Relaxed structures from a DFT study of interstitial H in amorphous In-Zn oxide (In:Zn = 5:1)

They can include metastable forms and reference structures, such as a clean host or a free molecule. Learned potentials proposed many of the starting structures, and made any amorphous part.

A periodic cell (HIn60O102Zn12, charge -1), relaxed in HSE06:
175
Lattice="13.2524 0 0 0 13.2524 0 0 0 13.2524" pbc="T T T"
O 1.91 6.777 0.008
In 6.808 9.762 0.022
O 7.818 2.613 0.065
O 12.083 5.47 0.157
O 4.701 9.821 0.244
In 7.215 6.573 0.331
In 10.286 6.548 0.434
O 6.155 4.877 0.527
Zn 4.243 11.621 0.478
O 11.077 2.683 0.561
In 10.179 11.569 0.71
O 6.136 12.651 0.723
O 2.234 4.049 0.933
O 8.884 13.237 0.972
O 1.511 9.363 1.33
O 6.85 8.266 1.398
O 8.567 10.501 1.549
O 3.14 12.878 1.456
In 4.816 0.944 1.634
O 11.728 10.276 1.603
In 1.659 2.273 1.811
In 2.36 5.915 1.834
O 8.623 5.885 1.812
In 12.928 8.335 1.84
In 13.027 12.025 1.827
In 10.054 1.463 1.934
In 12.507 4.743 2.039
In 7.29 4.041 2.076
O 10.957 7.652 2.103
O 11.135 12.848 2.201
O 3.482 7.658 2.319
O 5.978 2.42 2.507
In 7.345 11.996 2.472
O 0.651 0.609 2.61
O 0.438 6.382 2.626
Zn 10.173 9.522 2.692
O 3.301 1.86 3.029
O 8.627 2.71 3.026
O 0.394 3.385 3.109
Zn 7.316 8.747 3.106
O 10.866 4.797 3.179
In 2.293 9.483 3.283
O 0.953 11.35 3.378
In 2.516 12.883 3.435
O 5.724 13.042 3.454
In 9.858 6.584 3.561
O 3.134 5.067 3.685
O 8.508 13.198 3.749
In 4.519 3.43 3.832
O 6.117 4.82 3.758
O 3.56 11.072 3.829
O 11.029 1.686 3.918
O 0.144 8.886 3.963
O 6.884 10.476 4.016
In 7.034 1.382 4.121
In 4.312 7.043 4.147
O 9.083 8.478 4.062
In 13.089 1.446 4.349
O 10.803 10.638 4.306
In 10.418 12.76 4.342
O 6.33 7.592 4.363
In 9.954 3.473 4.476
Zn 1.324 4.468 4.479
In 12.872 10.783 4.895
In 5.26 11.429 4.948
O 2.787 8.332 5.008
O 8.897 5.413 5.072
O 1.841 0.626 5.218
O 5.559 2.225 5.257
O 11.285 7.229 5.275
O 12.329 12.89 5.319
In 0.185 7.447 5.419
In 6.861 5.796 5.465
Zn 7.082 8.982 5.61
O 0.436 2.925 5.73
In 10.393 9.122 5.804
O 1.203 5.755 5.902
O 4.789 6.308 6.119
O 11.004 4.122 6.154
O 3.485 3.738 6.29
O 1.227 10.536 6.254
O 5.302 9.507 6.418
O 6.343 12.609 6.377
O 9.663 12.884 6.44
O 3.77 11.713 6.622
In 2.142 2.279 6.721
In 10.135 5.872 6.717
In 3.136 9.579 6.729
O 8.606 9.788 6.713
In 1.826 12.465 6.727
In 9.229 1.808 6.768
O 11.735 10.513 6.851
In 5.36 3.174 7.043
In 2.975 5.852 6.987
O 7.502 7.251 6.991
In 8.056 11.756 7.043
O 6.861 4.487 7.18
In 12.376 3.29 7.374
O 0.165 8.139 7.438
In 11.554 12.693 7.416
In 5.505 7.8 7.687
O 11.247 1.585 7.789
O 10.479 7.604 7.783
In 4.835 13.157 7.777
O 2.769 0.722 7.927
O 3.335 7.798 7.943
O 0.268 12.578 8.127
In 0.117 10.156 8.184
O 5.559 1.73 8.433
O 0.855 2.725 8.471
H 9.306 3.72 8.528
O 9.443 4.697 8.543
In 8.638 8.429 8.462
O 12.465 5.031 8.572
O 8.806 2.027 8.773
O 2.874 5.003 8.849
O 2.144 10.085 8.783
In 12.373 7.113 8.853
O 7.718 11.869 9.034
In 7.272 5.317 9.054
O 6.716 8.968 9.109
O 5.541 6.42 9.29
O 10.87 12.467 9.428
In 1.145 0.919 9.535
Zn 7.105 2.064 9.635
In 1.026 4.618 9.551
O 4.663 12.404 9.695
In 10.43 1.358 9.947
O 8.594 6.737 9.866
In 2.521 8.25 9.905
In 6.163 10.846 9.967
O 0.917 6.834 10.117
O 9.503 9.487 10.119
O 12.579 10.018 10.143
Zn 4.091 5.563 10.304
O 4.481 9.714 10.279
O 7.107 3.86 10.472
In 10.092 5.312 10.518
In 2.947 11.146 10.504
In 9.196 11.589 10.535
Zn 5.492 8.003 10.625
O 2.621 1.774 10.742
O 11.507 6.864 10.743
O 1.238 12.432 10.666
O 12.459 1.075 10.777
In 12.43 12.058 10.923
O 10.703 3.295 11.053
In 4.366 0.774 11.179
Zn 8.5 8.122 11.223
O 9.167 0.317 11.305
O 6.333 1.286 11.25
O 3.774 7.275 11.286
O 4.252 4.147 11.481
O 0.663 4.184 11.538
In 11.211 9.035 11.459
O 2.109 9.524 11.668
O 7.361 11.035 11.732
O 6.789 7.941 12.046
O 10.781 11.174 12.029
In 0.206 6.474 12.12
O 3.452 12.407 12.127
In 12.499 2.666 12.208
In 2.63 3.227 12.305
In 6.033 3.396 12.261
O 9.15 5.336 12.405
Zn 1.689 13.181 12.62
In 7.609 0.511 12.696
Zn 9.477 3.389 12.712
O 9.699 8.269 12.717
O 12.724 8.388 12.845
Zn 0.665 9.991 12.836
O 1.031 1.754 13.106
O 4.399 1.974 13.068
O 0.206 11.896 13.058
In 3.201 8.406 13.172

A periodic cell (In60O102Zn12), relaxed in r2SCAN:
174
Lattice="13.2524 0 0 0 13.2524 0 0 0 13.2524" pbc="T T T"
In 6.806 9.745 0.042
O 7.796 2.624 0.118
O 12.085 5.432 0.064
O 4.702 9.845 0.236
In 7.277 6.552 0.279
In 10.315 6.52 0.446
O 6.118 4.904 0.508
Zn 4.193 11.625 0.474
O 11.043 2.715 0.6
In 10.141 11.563 0.703
O 6.061 12.675 0.713
O 1.93 4.104 0.899
O 8.788 13.204 1.027
O 1.545 9.341 1.312
O 6.818 8.204 1.41
O 3.075 12.887 1.432
O 8.521 10.469 1.532
In 4.753 0.972 1.609
O 11.718 10.278 1.586
In 1.647 2.231 1.779
O 8.645 5.847 1.839
In 2.393 5.95 1.798
In 12.946 8.343 1.83
In 13.002 12.021 1.808
In 9.991 1.443 1.921
In 12.659 4.687 1.896
In 7.252 4.057 2.063
O 10.962 7.696 2.08
O 11.09 12.85 2.2
O 3.557 7.658 2.295
In 7.303 11.999 2.437
O 5.929 2.456 2.506
O 0.616 0.588 2.587
O 0.467 6.388 2.592
Zn 10.191 9.546 2.695
O 3.277 1.876 3.024
O 8.571 2.733 3.111
O 0.39 3.332 3.133
O 11.064 4.915 3.135
Zn 7.362 8.714 3.085
In 2.321 9.424 3.281
O 0.938 11.324 3.358
In 2.483 12.854 3.429
O 5.636 13.043 3.424
In 9.917 6.635 3.547
O 6.009 4.944 3.716
O 3.109 5.083 3.655
O 3.544 11.045 3.827
O 8.448 13.213 3.752
O 10.988 1.708 3.904
In 4.47 3.44 3.875
O 0.143 8.874 3.965
O 6.83 10.484 3.959
In 6.951 1.347 4.072
In 4.435 6.966 4.09
O 9.099 8.516 4.071
In 13.075 1.451 4.331
In 10.085 3.57 4.271
O 10.785 10.652 4.298
Zn 1.29 4.501 4.414
In 10.379 12.784 4.367
O 6.425 7.631 4.479
In 12.852 10.803 4.888
In 5.23 11.481 4.947
O 8.94 5.378 4.959
O 2.871 8.248 5.005
O 1.827 0.676 5.193
O 5.624 2.289 5.276
O 11.238 7.161 5.315
O 12.329 12.933 5.321
In 6.944 5.747 5.43
In 0.145 7.424 5.413
Zn 7.067 9.197 5.538
O 0.34 2.96 5.734
O 1.173 5.72 5.882
In 10.372 9.168 5.852
O 3.496 3.74 6.173
O 4.923 6.174 6.167
O 1.226 10.559 6.226
O 10.585 3.852 6.266
O 5.315 9.516 6.432
O 6.33 12.689 6.357
O 9.672 12.979 6.368
O 3.755 11.741 6.598
In 2.105 2.327 6.707
In 3.131 9.588 6.703
O 8.525 9.834 6.72
In 1.787 12.501 6.71
In 9.961 5.979 6.766
O 11.709 10.571 6.844
In 2.975 5.893 6.907
In 5.347 3.248 7.062
O 7.238 4.1 7.104
In 8.096 11.933 7.075
O 7.719 6.895 7.154
In 12.339 3.343 7.365
O 0.195 8.175 7.401
In 11.467 12.835 7.419
In 9.2 2.904 7.562
In 5.552 7.764 7.616
O 10.502 7.77 7.761
In 4.799 13.204 7.766
O 2.73 0.747 7.912
O 3.371 7.787 7.891
O 11.156 1.759 8.011
O 0.199 12.647 8.104
In 0.091 10.206 8.16
O 0.832 2.76 8.448
O 12.475 5.117 8.443
O 5.407 1.816 8.489
O 9.524 4.757 8.521
In 8.651 8.485 8.498
O 2.917 4.952 8.744
O 2.141 10.103 8.74
O 8.575 1.504 8.829
In 12.365 7.192 8.832
In 7.391 5.355 8.966
O 6.691 8.915 9.073
O 7.706 11.821 9.054
O 5.576 6.328 9.179
O 10.84 12.458 9.442
In 1.084 0.946 9.525
In 1.042 4.664 9.473
Zn 6.976 2.066 9.661
O 4.654 12.433 9.69
O 8.633 6.782 9.917
In 2.544 8.262 9.855
In 10.38 1.305 10.04
In 6.136 10.838 9.958
O 0.944 6.837 10.051
O 12.582 9.988 10.129
Zn 4.116 5.528 10.21
O 9.494 9.5 10.167
O 4.466 9.699 10.251
O 7.122 3.876 10.412
In 10.098 5.316 10.513
In 2.938 11.161 10.475
Zn 5.521 7.963 10.556
In 9.172 11.584 10.57
O 1.228 12.435 10.634
O 2.564 1.83 10.708
O 11.535 6.867 10.737
O 12.437 1.06 10.816
In 12.425 12.039 10.928
O 10.638 3.279 11.075
In 4.294 0.817 11.161
O 3.816 7.245 11.199
O 6.264 1.346 11.311
Zn 8.505 8.141 11.268
O 9.182 0.279 11.444
O 0.632 4.208 11.463
O 4.217 4.174 11.465
In 11.219 9.026 11.483
O 2.118 9.516 11.637
O 7.326 11.06 11.749
O 6.766 7.953 12.027
O 10.78 11.152 12.039
In 0.232 6.472 12.067
O 3.426 12.422 12.118
In 12.47 2.689 12.205
In 6.009 3.433 12.24
In 2.557 3.281 12.282
O 9.111 5.346 12.417
Zn 1.66 13.178 12.605
In 7.54 0.492 12.716
Zn 9.438 3.398 12.73
O 9.697 8.264 12.762
O 12.753 8.376 12.842
Zn 0.695 9.982 12.825
O 0.204 11.873 13.033
O 0.994 1.743 13.076
O 4.288 2.037 13.083
In 3.25 8.399 13.117
O 1.97 6.762 13.189
